Relaxed point defects in Cd4Zn12S15 (I-43m)

Each is one defect in a periodic cell, named by the atoms that it adds and removes. Nearby atoms may have rearranged, and its site needn't be the most stable one. Unless it was free, the lattice is the bulk crystal's, which may come from another functional.

One Cd vacancy (Cd7S30Zn24), relaxed in r2SCAN+rVV10:
61
Lattice="0 0 -10.7749 0 10.7749 0 10.7749 10.7749 -10.7749" pbc="T T T"
Zn 9.511 14.833 -20.045
Cd 9.211 9.211 -19.908
S 8.107 16.258 -18.846
S 8.014 10.965 -18.741
Zn 6.731 9.494 -17.485
Zn 9.511 12.28 -17.491
Zn 9.494 17.506 -17.485
Cd 6.497 15.082 -17.242
S 8.089 8.089 -16.238
S 8.107 13.479 -16.066
Cd 4.308 4.308 -15.053
Cd 6.469 6.469 -15.081
Zn 9.423 9.423 -14.914
Zn 4.065 9.494 -14.819
Zn 6.719 12.099 -14.831
Zn 9.494 14.84 -14.819
S 5.312 8.089 -13.461
S 8.017 10.647 -13.532
S 2.809 10.965 -13.535
S 8.089 16.087 -13.461
S 10.647 18.792 -13.532
S 2.704 5.483 -13.443
S 5.483 13.479 -13.443
Cd 1.642 9.211 -12.339
Cd 9.211 12.417 -12.339
Zn 4.065 6.731 -12.055
Zn 6.636 9.423 -12.127
Zn 6.731 14.84 -12.055
Zn 9.423 17.411 -12.127
Zn 1.505 4.058 -12.039
Zn 4.058 12.28 -12.039
S 8.017 8.017 -10.903
S 0.018 5.38 -10.757
S 5.38 10.793 -10.757
S 2.6 2.6 -10.722
S 5.361 5.361 -10.734
S 2.809 8.014 -10.585
S 8.014 13.584 -10.585
Zn 3.934 3.934 -9.48
Zn 6.719 6.719 -9.451
Zn 1.397 6.632 -9.378
Zn 6.632 12.172 -9.378
Zn 4.058 9.511 -9.27
S 0.053 2.6 -8.175
S 2.6 10.828 -8.175
S 2.724 5.308 -8.051
S 5.483 8.107 -8.071
S 5.308 13.499 -8.051
S 0.19 8.014 -7.966
Zn 1.295 3.934 -6.841
Zn 3.934 12.07 -6.841
Zn 1.505 9.511 -6.717
Cd 4.308 6.497 -6.467
S 2.724 2.724 -5.467
S 0.018 0.018 -5.395
S 0.041 5.361 -5.414
S 5.361 10.816 -5.414
S 2.704 8.107 -5.291
Zn 1.397 1.397 -4.143
Zn 1.324 6.719 -4.056
S 0.19 2.809 -2.76
